Relaxed surfaces of ScMgSbTe (P63mc)

Miller indices refer to the conventional cell with roughly a = 4.2 Å, c = 13.8 Å. A slab's termination, or an adsorbate's site, needn't be the most stable one. Unless it was free, the lattice is the bulk crystal's, which may come from another functional.

A (10-10) slab (6 Mg, 6 Sb, 6 Sc and 6 Te atoms), relaxed in r2SCAN+rVV10 with the first 8 atoms held:
24
Lattice="4.1909 0 0 0 13.6572 0 0 0 26.9981" pbc="T T F"
Sc 2.095 1.598 12.289
Mg 2.095 5.259 12.289
Te 2.095 10.213 12.289
Sb 0 0.001 13.499
Sb 0 6.83 13.499
Te 2.095 3.385 14.709
Sc 2.095 8.427 14.709
Mg 2.095 12.087 14.709
Te 2.095 3.416 7.575
Sc 0 1.804 8.861
Mg 0 5.191 8.861
Sb 2.095 6.948 9.745
Sb 2.095 13.647 9.756
Sc 0 8.284 11.144
Mg 0 12.265 11.104
Te 0 3.406 11.23
Te 0 10.234 15.768
Sc 0 1.455 15.854
Mg 0 5.437 15.894
Sb 2.095 6.818 17.242
Sb 2.095 0.119 17.253
Sc 0 8.633 18.137
Mg 0 12.02 18.138
Te 2.095 10.245 19.423

A (10-11) slab (6 Mg, 6 Sb, 6 Sc and 6 Te atoms), relaxed in r2SCAN+rVV10 with the first 9 atoms held:
24
Lattice="4.1909 0 0 2.0955 14.1313 0 0 0 26.6956" pbc="T T F"
Mg 4.191 10.439 11.542
Te 2.095 8.317 12.23
Sb 4.191 4.737 12.53
Te 2.095 1.096 12.815
Sc 2.095 13.19 13.525
Sc 2.095 5.969 14.11
Sb 4.191 11.336 14.284
Mg 4.191 2.597 14.465
Mg 2.095 9.507 15.05
Mg 4.191 4.372 8.33
Sb 2.095 6 8.849
Te 4.191 1.801 9.18
Sc 4.191 14.068 10.258
Sb 2.095 12.161 10.569
Sc 4.191 6.793 10.735
Mg 2.095 3.544 10.901
Te 4.191 7.473 15.535
Sb 2.095 3.851 16.055
Te 4.191 0.147 16.216
Sc 4.191 12.294 16.9
Sc 4.191 5.328 17.43
Sb 2.095 10.541 17.875
Mg 4.191 8.649 18.305
Te 2.095 6.563 19.063

A (20-21) slab (12 Mg, 12 Sb, 12 Sc and 12 Te atoms), relaxed in r2SCAN+rVV10 with the first 22 atoms held:
48
Lattice="4.1909 0 0 2.0955 27.5545 0 0 0 28.145" pbc="T T F"
Te 2.095 9.327 11.7
Sc 4.191 21.254 12.065
Sc 2.095 14.326 12.365
Sb 4.191 5.814 12.454
Mg 4.191 24.883 12.547
Mg 2.095 17.954 12.847
Te 2.095 2.24 13.2
Sb 4.191 12.583 13.354
Te 2.095 22.866 13.499
Sc 2.095 7.238 13.864
Sc 4.191 0.309 14.163
Mg 2.095 10.867 14.346
Sb 4.191 19.353 14.253
Mg 4.191 3.938 14.646
Te 2.095 15.778 14.998
Sb 4.191 26.122 15.152
Te 4.191 8.849 15.298
Sc 2.095 20.776 15.663
Sc 4.191 13.848 15.962
Sb 2.095 5.336 16.052
Mg 2.095 24.405 16.145
Mg 4.191 17.476 16.445
Te 2.095 16.813 7.938
Mg 4.191 4.943 8.309
Sb 2.095 6.614 8.658
Sc 4.191 15.053 8.981
Te 4.191 2.509 9.512
Mg 4.191 18.419 9.467
Sb 2.095 13.116 9.597
Sc 4.191 7.658 10.426
Sb 2.095 20.038 10.541
Sc 2.095 0.776 10.803
Mg 4.191 11.636 10.758
Mg 2.095 4.441 10.975
Sb 2.095 26.485 11.367
Te 4.191 16.278 11.557
Te 4.191 1.717 16.713
Te 4.191 22.418 16.926
Sb 2.095 12.244 17.094
Sc 4.191 6.906 17.335
Sc 4.191 27.396 17.626
Mg 4.191 10.342 17.805
Sb 2.095 18.791 17.912
Te 2.095 8.38 18.817
Sb 2.095 25.76 18.83
Sc 4.191 20.497 19.054
Mg 4.191 23.918 19.49
Te 2.095 21.929 20.511

A (10-13) slab (16 Mg, 16 Sb, 16 Sc and 16 Te atoms), relaxed in r2SCAN+rVV10 with the first 22 atoms held:
64
Lattice="8.3818 0 0 2.0955 17.4664 0 0 0 26.2516" pbc="T T F"
Sb 4.191 0.815 11.184
Sb 8.382 0.815 11.184
Mg 2.095 15.545 12.097
Mg 6.286 15.545 12.097
Te 2.095 4.215 12.347
Te 6.286 4.215 12.347
Mg 4.191 6.435 12.57
Mg 8.382 6.435 12.57
Sb 2.095 8.417 12.603
Sb 6.286 8.417 12.603
Sc 4.191 10.42 12.653
Sc 8.382 10.42 12.653
Te 2.095 12.571 12.82
Te 6.286 12.571 12.82
Sc 2.095 1.31 13.126
Sc 6.286 1.31 13.126
Sb 4.191 16.019 14.022
Sb 8.382 16.019 14.022
Mg 4.191 13.282 14.935
Mg 8.382 13.282 14.935
Te 4.191 1.952 15.185
Te 8.382 1.952 15.185
Sc 2.093 5.457 8.095
Sb 2.096 2.833 8.196
Sb 6.288 2.879 8.184
Mg 6.286 0.394 9.388
Te 4.244 6.581 9.411
Te 8.329 6.582 9.416
Mg 2.095 0.312 9.451
Sb 8.392 10.75 9.655
Sb 4.181 10.767 9.657
Mg 2.103 8.702 9.847
Mg 6.279 8.791 9.807
Te 4.192 14.833 9.814
Te 8.381 14.836 9.819
Sc 2.082 12.715 9.984
Sc 6.3 12.704 9.983
Sc 4.341 3.542 10.131
Sc 8.234 3.543 10.133
Sb 4.204 6.096 15.373
Sb 8.368 6.093 15.373
Sc 2.094 8.04 15.482
Sc 6.288 8.055 15.473
Mg 2.096 4.141 15.565
Mg 6.286 4.1 15.645
Te 4.19 10.238 15.578
Te 8.384 10.242 15.573
Sc 2.182 16.578 16.038
Sc 6.202 16.58 16.037
Sb 2.219 13.605 16.996
Sb 6.159 13.62 16.999
Mg 2.092 10.824 17.403
Mg 6.291 10.85 17.378
Mg 4.015 2.191 18.052
Mg 8.558 2.191 18.052
Te 8.383 17.244 18.053
Te 4.191 17.389 18.089
Sc 4.25 6.044 18.173
Sc 8.322 6.043 18.172
Sc 8.385 14.514 18.235
Te 2.093 8.169 18.459
Te 6.288 8.201 18.48
Sb 6.286 3.946 18.557
Sb 2.096 4.193 18.582

A (0001) slab (6 Mg, 6 Sb, 6 Sc and 6 Te atoms), relaxed in r2SCAN+rVV10 with the first 9 atoms held:
24
Lattice="7.2589 0 0 3.6294 6.2864 0 0 0 28.5572" pbc="T T F"
Sc 4.839 0 12.492
Sc 1.21 2.095 12.492
Sc 4.839 4.191 12.492
Te 2.42 0 14.279
Te 6.049 2.095 14.279
Te 2.42 4.191 14.279
Mg 4.839 0 16.153
Mg 1.21 2.095 16.153
Mg 4.839 4.191 16.153
Te 4.839 0 7.425
Mg 2.804 0 9.367
Mg 5.857 1.763 9.367
Mg 9.486 4.524 9.367
Sb 0.154 0 10.84
Sb 3.552 2.229 10.84
Sb 7.182 4.057 10.84
Sb 7.131 0 17.685
Sb 3.693 1.985 17.685
Sb 7.323 4.301 17.685
Sc 2.117 0 19.303
Sc 6.2 2.358 19.303
Sc 2.571 3.929 19.303
Te 1.21 2.095 21.016
Te 4.839 4.191 21.016
